Relaxed structures from a DFT study of these cases:
- an O vacancy with 2 La in place of 2 Hf beside it near the interface of amorphous HfO2 on amorphous In2O3
- an O vacancy near the interface of amorphous HfO2 on amorphous In2O3

They can include metastable forms and reference structures, such as a clean host or a free molecule. Learned potentials proposed many of the starting structures, and made any amorphous part.

A periodic cell (Hf38In52La2O157, charge +4), relaxed in r2SCAN:
249
Lattice="11 0 0 0 11 0 0 0 26.2338" pbc="T T T"
O 10.884 9.443 0.021
Hf 7.727 8.115 0.217
In 1.889 5.505 0.344
Hf 5.599 5.46 0.322
O 9.542 7.145 0.336
O 5.873 9.473 0.259
O 10.974 4.508 0.459
O 1.062 0.742 0.552
O 3.881 6.389 0.571
In 9.771 0.15 0.651
O 7.721 0.861 0.743
O 2.674 3.595 0.992
In 0.711 2.728 1.194
O 2.688 9.517 1.221
In 4.37 8.28 1.318
In 5.758 0.333 1.395
O 3.797 1.221 1.586
O 6.442 7.205 1.621
O 8.641 9.356 1.676
O 9.866 1.927 1.893
In 10.653 8.339 1.894
In 7.917 2.915 2.032
O 5.588 4.585 2.103
O 1.349 6.815 2.132
In 2.124 0.151 2.456
O 6.127 2 2.663
In 4.211 3.045 2.659
O 8.204 4.859 2.832
O 0.981 5.474 2.767
O 0.247 10.129 3.002
O 1.371 2.069 3.175
O 5.604 10.199 3.254
In 6.462 5.998 3.424
O 4.279 7.581 3.361
In 7.481 9.246 3.364
In 10.003 5.459 3.547
O 10.075 7.559 3.785
In 10.287 1.618 3.933
In 2.574 6.524 3.951
O 3.504 4.559 4.069
O 8.276 2.235 4.155
O 7.219 7.604 4.491
O 2.635 10.642 4.506
In 6.317 1.031 4.586
O 4.274 2.083 4.643
In 1.704 3.609 4.627
O 10.622 3.664 4.555
In 4.226 9.174 4.789
O 7.905 10.585 4.879
In 0.743 9.627 4.998
O 2.221 8.132 5.297
O 6.367 5.079 5.386
O 10.701 0.548 5.636
In 8.164 3.702 5.618
O 9.195 5.522 5.604
O 1.442 5.592 5.553
In 8.977 7.565 5.696
In 4.758 3.774 5.831
O 5.064 10.786 6.145
In 3.162 0.903 6.167
O 6.592 2.461 6.229
O 1.771 2.566 6.404
O 4.606 7.996 6.517
O 10.346 8.979 6.47
In 8.976 10.64 6.629
In 10.829 4.898 6.819
In 2.648 6.791 7.039
In 5.971 6.454 7.1
O 4.178 5.27 7.231
O 7.548 7.94 7.209
O 9.589 3.159 7.336
In 0.316 1.601 7.532
O 4.145 2.4 7.461
O 1.86 10.914 7.649
In 5.652 9.454 7.811
In 5.947 1.449 7.906
O 10.173 6.476 8.05
O 7.37 10.864 7.994
O 1.513 4.955 8.099
O 10.11 0.151 8.372
O 7.263 5.256 8.544
In 2.903 3.586 8.597
In 0.428 9.292 8.569
O 1.731 7.659 8.651
In 8.445 7.129 8.93
O 4.659 0.062 9.038
O 5.584 7.781 9.025
In 8.584 3.516 9.267
O 1.412 2.168 9.371
O 6.57 2.581 9.563
In 0.603 6.004 9.627
O 9.57 8.882 9.599
In 2.623 0.362 9.698
In 8.653 10.894 9.922
O 4.02 4.322 10.138
O 10.196 4.466 10.082
In 5.981 4.768 10.146
O 1.411 9.87 10.435
O 9.208 1.911 10.604
O 6.735 10.267 10.689
In 5.571 1.023 10.868
O 7.887 7.254 10.932
In 6.024 8.302 10.948
In 0.23 2.86 11.078
O 3.596 1.449 11.254
O 0.305 7.144 11.334
O 1.483 4.708 11.361
O 7.521 4.42 11.51
O 5.388 6.318 11.613
In 9.574 8.309 11.72
In 3.454 5.308 11.89
In 1.822 8.523 12.013
O 9.085 10.344 11.96
O 6.674 1.343 12.547
In 8.241 2.734 12.491
O 0.852 1.464 12.686
In 7.326 6.123 12.748
In 10.956 5.549 12.768
O 10.17 3.649 12.887
O 6.392 8.675 13.009
In 3.012 2.249 13.081
O 2.816 6.883 13.073
O 3.175 9.663 13.079
O 4.335 3.959 13.27
O 9.212 6.899 13.304
O 0.144 8.931 13.266
In 7.371 10.496 13.253
In 10.471 10.902 13.402
O 9.24 1.524 14.023
O 1.657 3.651 13.979
La 4.544 8.161 14.318
O 7.275 3.454 14.364
O 6.155 6.016 14.531
O 3.816 1.072 14.594
Hf 0.136 2.57 14.563
O 8.989 9.567 14.646
O 0.278 6.194 14.719
In 2.306 10.492 14.751
Hf 5.415 3.974 14.981
Hf 10.397 7.976 15.073
O 6.977 0.322 15.19
O 0.56 0.503 15.177
La 2.354 5.537 15.346
O 1.287 8.688 15.61
Hf 8.046 2.12 15.711
O 9.749 3.514 15.728
O 6.709 8.56 15.834
O 3.647 3.595 15.979
O 8.945 6.28 16.125
O 3.833 9.832 16.101
Hf 4.953 0.622 16.263
O 3.674 7.207 16.349
O 6.018 2.459 16.408
Hf 7.029 6.533 16.38
Hf 8.2 10.046 16.544
O 1.01 2.47 16.569
O 9.295 0.713 16.654
O 5.739 5.039 16.751
O 9.771 8.729 16.951
Hf 9.421 4.661 17.316
O 6.731 8.323 17.317
Hf 2.496 8.515 17.279
Hf 0.231 0.848 17.45
O 1.868 4.987 17.512
O 6.375 10.84 17.523
O 8.159 3.125 17.602
O 3.654 1.068 17.693
Hf 2.652 3.101 17.68
O 1.358 10.268 17.983
O 0.921 7.42 18.114
Hf 6.356 3.818 18.181
O 7.621 5.575 18.266
O 4.484 3.328 18.639
O 10.665 4.439 18.814
O 8.527 10.043 18.785
O 1.527 1.646 18.98
Hf 10.311 8.544 18.965
O 10.107 1.506 19.059
O 3.326 9.018 19.141
Hf 6.51 9.741 19.169
Hf 2.942 0.113 19.424
Hf 1.357 5.765 19.351
O 5.981 7.872 19.509
O 2.186 3.828 19.74
O 3.294 6.18 19.687
O 9.1 7.23 19.795
O 4.979 10.76 19.977
Hf 0.254 2.913 20.157
O 6.203 4.434 20.181
Hf 7.213 6.379 20.256
Hf 8.99 0.502 20.428
O 10.556 9.951 20.382
O 7.237 1.776 20.567
Hf 4.109 3.641 20.578
O 0.517 7.492 20.596
Hf 4.104 7.657 20.555
O 3.671 1.68 20.873
O 7.239 10.238 21.061
O 0.334 4.911 21.208
O 1.998 10.692 21.245
O 8.527 5.112 21.29
O 9.604 2.434 21.351
Hf 5.677 0.786 21.608
O 5.534 6.619 21.559
Hf 7.533 3.456 21.828
Hf 0.91 9.094 21.827
Hf 9.969 6.518 21.851
O 1.109 2.44 22.019
O 7.887 7.544 22.005
O 3.25 4.705 22.056
O 2.838 8.036 22.076
O 5.436 2.816 22.208
O 9.318 0.11 22.4
O 10.065 8.505 22.696
Hf 2.517 1.031 22.836
O 4.294 10.88 22.756
Hf 8.091 9.52 22.897
Hf 1.359 4.406 23.002
O 6.543 4.747 23.223
O 0.716 6.453 23.201
Hf 10.277 1.742 23.296
Hf 6.548 6.764 23.399
O 6.816 0.293 23.525
O 8.279 2.764 23.539
Hf 4.526 4.343 23.632
O 6.205 8.796 23.641
O 0.838 0.514 23.786
O 3.052 2.77 23.838
O 9.286 6.236 23.923
O 1.228 8.972 23.886
O 4.63 6.377 24.04
Hf 2.69 7.272 24.029
O 10.832 3.605 24.051
O 2.531 5.183 24.522
Hf 5.068 10.267 24.541
Hf 10.51 7.821 24.721
O 8.61 8.973 24.819
O 3.158 0.352 24.901
O 3.588 8.84 25.007
O 9.405 1.096 25.053
Hf 7.469 1.734 25.096
In 9.406 4.657 25.3
O 6.957 6.512 25.439
O 4.99 3.844 25.548
O 5.51 1.1 25.574
Hf 1.814 10.016 25.605
O 1.318 7.31 25.66
In 3.6 2.182 25.863
O 7.833 3.567 26.18

A periodic cell (Hf38In52La2O157, charge +2), relaxed in HSE06:
249
Lattice="11 0 0 0 11 0 0 0 26.2338" pbc="T T T"
O 10.884 9.487 0.019
Hf 5.597 5.496 0.315
O 9.541 7.181 0.331
Hf 7.74 8.119 0.262
O 5.799 9.465 0.306
O 10.967 4.521 0.39
O 3.874 6.415 0.469
O 1.031 0.845 0.576
In 1.79 5.622 0.581
In 9.813 0.213 0.68
O 7.714 0.866 0.765
O 2.695 3.647 0.998
O 2.736 9.717 1.124
In 4.191 8.277 1.276
In 5.705 0.35 1.416
In 0.725 2.881 1.414
O 3.771 1.285 1.612
O 6.495 7.122 1.56
O 8.663 9.38 1.682
O 9.879 1.955 1.949
In 10.785 8.314 1.894
In 7.915 2.867 2.026
O 1.569 7.212 2.033
O 5.561 4.635 2.1
In 2.099 0.181 2.466
O 6.089 2.039 2.633
In 4.196 3.107 2.684
O 0.953 4.72 2.856
O 8.191 4.715 3.11
O 0.268 10.112 3.054
O 1.308 1.949 3.303
O 4.288 7.521 3.284
O 5.629 10.256 3.308
In 6.341 6.104 3.41
In 7.532 9.363 3.373
In 10.134 5.355 3.57
O 10.134 7.438 3.726
In 2.363 6.455 3.756
In 10.243 1.535 4.011
O 8.218 2.071 4.09
O 3.456 4.595 4.123
O 7.277 7.66 4.381
O 2.708 10.599 4.53
In 6.308 1.075 4.601
O 4.293 2.147 4.641
In 1.59 3.608 4.607
In 4.225 9.1 4.689
O 10.429 3.496 4.859
In 0.815 9.593 5.019
O 7.909 10.565 4.974
In 8.061 3.83 5.223
O 2.265 8.036 5.24
O 6.273 5.224 5.344
O 1.25 5.587 5.508
O 9.165 5.531 5.633
In 8.998 7.552 5.585
O 10.738 0.468 5.69
In 4.713 3.879 5.817
In 3.214 0.956 6.146
O 5.168 0.04 6.238
O 6.626 2.642 6.161
O 1.801 2.546 6.39
O 4.78 8.221 6.443
O 10.395 8.901 6.443
In 9.039 10.56 6.674
In 10.727 4.771 6.828
In 2.466 6.687 6.936
In 5.95 6.576 7.074
O 4.147 5.432 7.182
O 7.632 7.952 7.156
O 4.194 2.531 7.461
In 0.362 1.579 7.556
O 9.762 3.056 7.616
O 1.944 10.939 7.677
In 6.015 1.557 7.811
In 5.712 9.588 7.774
O 7.449 10.946 8.018
O 1.485 4.902 8.088
O 10.138 6.316 8.133
O 10.202 0.077 8.411
In 2.891 3.578 8.623
O 7.25 5.306 8.562
O 1.683 7.611 8.581
In 0.491 9.293 8.603
In 8.451 7.144 8.888
O 4.726 0.166 9.035
O 5.643 7.907 8.973
In 8.644 3.558 9.322
O 1.46 2.15 9.43
O 6.625 2.608 9.535
In 0.595 5.967 9.62
O 9.613 8.859 9.603
In 2.696 0.363 9.704
In 8.698 10.905 9.921
O 4.043 4.317 10.133
In 5.998 4.766 10.115
O 10.168 4.526 10.325
O 1.548 9.816 10.428
O 9.242 1.912 10.648
O 6.78 10.296 10.696
In 5.636 1.07 10.813
O 7.894 7.272 10.906
In 6.055 8.333 10.907
In 0.254 2.835 11.108
O 3.656 1.413 11.296
O 0.344 7.138 11.325
O 1.521 4.684 11.384
O 7.476 4.406 11.552
O 5.397 6.339 11.553
In 9.593 8.291 11.689
In 3.484 5.3 11.88
In 1.838 8.501 12.043
O 9.101 10.318 11.961
O 6.698 1.352 12.528
In 8.259 2.738 12.507
O 0.848 1.429 12.698
In 10.892 5.521 12.684
In 7.301 6.148 12.703
O 10.187 3.616 12.947
O 6.351 8.702 12.977
In 3.045 2.224 13.085
O 2.884 6.878 13.067
O 3.152 9.64 13.137
In 7.363 10.498 13.214
O 4.341 3.957 13.274
O 9.191 6.89 13.266
O 0.143 8.924 13.255
In 10.461 10.882 13.41
O 9.236 1.496 14.035
O 1.695 3.581 14
La 4.543 8.158 14.323
O 7.284 3.432 14.388
O 6.178 6.009 14.511
O 3.807 1.059 14.619
Hf 0.148 2.537 14.565
O 0.295 6.2 14.616
O 8.988 9.539 14.64
In 2.299 10.485 14.784
Hf 5.423 3.966 14.976
Hf 10.4 7.957 15.045
O 6.977 0.292 15.179
O 0.551 0.478 15.183
La 2.329 5.51 15.315
O 1.262 8.682 15.618
Hf 8.046 2.087 15.713
O 9.76 3.456 15.762
O 6.703 8.524 15.848
O 3.662 3.62 15.988
O 8.977 6.223 16.113
O 3.826 9.816 16.112
Hf 4.948 0.606 16.275
O 3.621 7.191 16.311
O 6.011 2.439 16.404
Hf 7.067 6.506 16.355
Hf 8.202 10.017 16.532
O 1.03 2.439 16.571
O 9.292 0.682 16.664
O 5.762 5.035 16.731
O 9.754 8.689 16.94
Hf 9.415 4.618 17.329
O 6.78 8.296 17.291
Hf 2.473 8.496 17.28
Hf 0.23 0.841 17.463
O 1.834 4.975 17.487
O 6.372 10.803 17.514
O 8.137 3.096 17.607
O 3.657 1.06 17.702
Hf 2.651 3.104 17.678
O 1.361 10.266 17.972
O 0.9 7.412 18.114
Hf 6.348 3.813 18.173
O 7.624 5.555 18.255
O 4.483 3.322 18.639
O 10.659 4.417 18.816
O 8.524 10.026 18.78
O 1.53 1.639 18.983
Hf 10.283 8.526 18.968
O 10.112 1.5 19.068
O 3.313 9.024 19.133
Hf 6.513 9.73 19.175
Hf 1.341 5.752 19.345
Hf 2.938 0.106 19.438
O 5.963 7.875 19.503
O 2.193 3.827 19.718
O 3.26 6.216 19.652
O 9.057 7.232 19.792
O 4.983 10.742 19.99
Hf 0.262 2.904 20.176
O 6.194 4.426 20.169
Hf 7.195 6.378 20.268
Hf 8.995 0.497 20.442
O 10.552 9.939 20.369
O 7.239 1.771 20.588
Hf 4.116 3.615 20.584
O 0.477 7.476 20.576
Hf 4.079 7.663 20.556
O 3.667 1.661 20.873
O 7.247 10.239 21.057
O 0.333 4.89 21.191
O 8.514 5.101 21.284
O 1.982 10.684 21.256
O 9.613 2.404 21.36
O 5.511 6.624 21.533
Hf 5.686 0.769 21.629
Hf 7.506 3.46 21.846
Hf 0.901 9.068 21.828
Hf 9.962 6.499 21.865
O 1.116 2.428 22.017
O 3.246 4.69 22.023
O 7.862 7.528 22.017
O 2.809 8.038 22.066
O 5.427 2.806 22.198
O 9.324 0.09 22.404
O 10.044 8.487 22.68
Hf 2.526 1.047 22.838
O 4.288 10.889 22.764
Hf 8.077 9.515 22.91
Hf 1.367 4.411 23.019
O 0.74 6.459 23.135
O 6.504 4.769 23.19
Hf 10.261 1.734 23.314
Hf 6.494 6.789 23.401
O 6.804 0.297 23.526
O 8.253 2.752 23.543
Hf 4.482 4.369 23.647
O 6.172 8.822 23.618
O 0.85 0.537 23.827
O 3.033 2.797 23.831
O 9.33 6.221 23.922
O 1.185 8.99 23.885
O 10.8 3.604 23.993
O 4.592 6.403 24.005
Hf 2.635 7.265 24.059
O 2.524 5.189 24.512
Hf 5.037 10.27 24.573
Hf 10.483 7.843 24.734
O 8.578 8.962 24.81
O 3.169 0.429 24.881
O 3.524 8.888 24.984
O 9.38 1.078 25.052
Hf 7.454 1.733 25.125
In 9.424 4.642 25.28
O 6.947 6.538 25.399
O 5.018 3.849 25.529
O 5.504 1.095 25.594
O 1.249 7.253 25.608
Hf 1.761 10.147 25.562
In 3.573 2.238 25.894
O 7.867 3.561 26.192

A periodic cell (Hf38In52La2O157), relaxed in HSE06:
249
Lattice="11 0 0 0 11 0 0 0 26.2338" pbc="T T T"
O 10.893 9.497 0.029
Hf 5.488 5.569 0.224
Hf 7.733 8.137 0.239
O 9.528 7.199 0.345
O 5.811 9.525 0.292
O 10.92 4.524 0.387
O 3.77 6.479 0.486
O 1.033 0.86 0.571
In 1.728 5.638 0.645
In 9.81 0.214 0.673
O 7.714 0.867 0.767
O 2.666 3.66 0.99
O 2.739 9.73 1.139
In 4.231 8.324 1.285
In 5.696 0.397 1.396
In 0.702 2.881 1.393
O 6.372 7.228 1.529
O 3.761 1.313 1.604
O 8.66 9.386 1.677
O 9.867 1.955 1.946
In 10.751 8.339 1.897
In 7.913 2.894 1.989
O 5.512 4.704 2.029
O 1.514 7.237 2.078
In 2.09 0.2 2.46
O 6.079 2.092 2.614
In 4.185 3.157 2.646
O 0.935 4.726 2.827
O 8.169 4.753 3.072
O 0.256 10.131 3.059
O 1.287 1.961 3.293
O 4.267 7.554 3.305
In 7.508 9.391 3.349
O 5.611 10.293 3.286
In 6.265 6.16 3.363
In 10.121 5.367 3.551
O 10.117 7.444 3.728
In 2.354 6.501 3.776
In 10.219 1.555 4.01
O 8.201 2.119 4.073
O 3.434 4.637 4.099
O 7.271 7.675 4.34
O 2.695 10.623 4.526
In 6.293 1.113 4.58
O 4.259 2.192 4.609
In 1.584 3.62 4.584
In 4.226 9.15 4.695
O 10.427 3.52 4.841
O 7.925 10.609 4.919
In 0.811 9.613 5.021
In 8.001 3.89 5.169
O 6.238 5.272 5.298
O 2.266 8.062 5.276
O 1.226 5.596 5.493
O 9.147 5.537 5.632
In 8.979 7.559 5.564
O 10.733 0.486 5.682
In 4.687 3.92 5.794
In 3.207 0.984 6.142
O 6.591 2.695 6.126
O 5.159 0.089 6.204
O 1.777 2.551 6.373
O 4.857 8.3 6.412
O 10.382 8.906 6.418
In 9.04 10.568 6.641
In 10.709 4.745 6.817
In 2.422 6.673 6.944
O 4.136 5.478 7.144
In 5.935 6.615 7.075
O 7.653 7.95 7.164
O 4.181 2.573 7.434
In 0.362 1.567 7.565
O 9.771 3.034 7.627
O 1.935 10.944 7.674
In 6.006 1.596 7.78
In 5.741 9.632 7.803
O 7.449 0.006 7.915
O 1.488 4.891 8.075
O 10.173 6.303 8.117
O 10.2 0.052 8.404
O 7.248 5.291 8.538
In 2.876 3.559 8.644
O 1.686 7.603 8.595
In 0.498 9.285 8.624
In 8.483 7.105 8.876
O 5.566 7.883 8.915
O 4.684 0.207 8.981
In 8.65 3.521 9.344
O 1.459 2.135 9.439
O 6.63 2.584 9.523
In 0.609 5.944 9.634
O 9.636 8.825 9.602
In 2.686 0.356 9.732
In 8.712 10.881 9.917
O 4.047 4.291 10.126
In 6.01 4.728 10.101
O 10.183 4.503 10.303
O 1.561 9.795 10.443
O 6.771 10.229 10.389
O 9.261 1.88 10.647
In 5.655 0.982 10.787
In 6.057 8.283 10.828
O 7.9 7.227 10.88
In 0.258 2.825 11.136
O 3.685 1.378 11.316
O 0.361 7.117 11.335
O 1.534 4.666 11.38
O 7.499 4.351 11.53
O 5.417 6.283 11.506
In 9.593 8.256 11.694
In 3.51 5.27 11.897
O 9.065 10.274 11.957
In 1.863 8.475 12.085
O 6.765 1.208 12.463
In 8.247 2.682 12.529
O 0.852 1.413 12.693
In 10.901 5.508 12.712
In 7.292 6.093 12.709
O 6.251 8.784 12.798
O 10.187 3.6 12.94
In 3.073 2.203 13.121
O 2.913 6.85 13.07
O 9.187 6.842 13.239
O 3.161 9.63 13.164
O 4.366 3.923 13.282
O 0.144 8.9 13.254
In 7.384 10.409 13.333
In 10.457 10.862 13.4
O 9.245 1.477 14.044
O 1.699 3.565 14.016
O 7.256 3.353 14.365
La 4.658 8.176 14.379
O 6.139 5.99 14.469
Hf 0.143 2.524 14.58
O 0.296 6.184 14.638
O 9.012 9.533 14.616
O 3.8 1.034 14.658
In 2.305 10.451 14.816
Hf 5.471 4.033 14.995
Hf 10.418 7.959 15.082
O 6.937 0.303 15.212
O 0.549 0.453 15.173
La 2.364 5.543 15.314
O 6.746 8.486 15.496
O 1.312 8.616 15.605
O 9.748 3.476 15.746
Hf 8.058 2.048 15.764
O 3.682 3.655 15.993
O 8.989 6.346 16.154
O 3.815 9.819 16.172
Hf 4.965 0.598 16.304
O 3.653 7.183 16.378
O 6.021 2.454 16.456
Hf 7.079 6.789 16.475
Hf 8.089 9.849 16.517
O 1.003 2.402 16.58
O 9.24 0.632 16.666
O 5.846 5.136 16.739
O 9.908 8.844 16.931
Hf 9.396 4.67 17.307
Hf 2.478 8.483 17.309
Hf 0.177 0.794 17.45
O 1.82 4.966 17.474
O 6.315 10.649 17.518
O 8.149 3.121 17.605
O 3.681 1.094 17.73
Hf 2.647 3.092 17.662
O 7.463 8.236 17.813
O 1.413 10.281 17.932
O 0.87 7.406 18.125
Hf 6.357 3.866 18.15
O 7.683 5.534 18.342
O 4.471 3.394 18.619
O 10.64 4.423 18.801
O 8.594 10.153 18.864
O 1.513 1.609 18.986
Hf 10.245 8.541 18.967
O 10.102 1.518 19.067
O 3.22 8.964 19.218
Hf 6.613 9.607 19.173
Hf 1.318 5.745 19.331
Hf 2.939 0.079 19.417
O 5.827 7.83 19.6
O 2.17 3.805 19.707
O 3.249 6.143 19.691
O 9.121 7.201 19.9
O 4.987 10.69 19.936
Hf 0.258 2.897 20.151
O 6.186 4.433 20.177
Hf 7.193 6.384 20.248
Hf 8.992 0.509 20.436
O 10.61 9.93 20.37
O 7.244 1.764 20.596
Hf 4.106 3.639 20.559
O 0.525 7.47 20.602
Hf 4.042 7.6 20.612
O 3.689 1.655 20.834
O 7.227 10.229 21.086
O 0.326 4.898 21.189
O 8.471 5.121 21.337
O 2.014 10.674 21.279
O 9.618 2.427 21.363
Hf 5.653 0.746 21.533
O 5.494 6.553 21.622
Hf 7.488 3.454 21.847
Hf 9.959 6.509 21.847
Hf 0.916 9.058 21.833
O 1.116 2.422 22.015
O 3.236 4.688 22.03
O 7.838 7.571 22.008
O 5.413 2.811 22.174
O 2.817 8.003 22.161
O 9.336 0.085 22.403
O 10.05 8.489 22.684
Hf 2.533 1.043 22.825
O 4.312 10.901 22.759
Hf 8.066 9.525 22.913
Hf 1.357 4.422 23.013
O 0.695 6.443 23.185
Hf 10.271 1.73 23.294
O 6.525 4.718 23.262
Hf 6.556 6.748 23.407
O 8.263 2.724 23.53
O 6.825 0.26 23.563
Hf 4.489 4.352 23.631
O 6.183 8.779 23.679
O 0.865 0.53 23.826
O 3.037 2.789 23.829
O 9.257 6.242 23.918
O 1.183 8.973 23.914
O 10.797 3.602 23.992
Hf 2.65 7.251 24.129
O 4.661 6.355 24.161
O 2.526 5.182 24.5
Hf 5.059 10.281 24.562
Hf 10.479 7.836 24.728
O 8.595 8.978 24.823
O 3.178 0.423 24.878
O 9.399 1.069 25.048
O 3.534 8.893 25.013
Hf 7.466 1.707 25.103
In 9.396 4.637 25.243
O 6.986 6.516 25.436
O 4.977 3.856 25.54
O 5.501 1.127 25.581
O 1.225 7.242 25.636
Hf 1.768 10.148 25.558
In 3.554 2.246 25.88
O 7.883 3.527 26.165
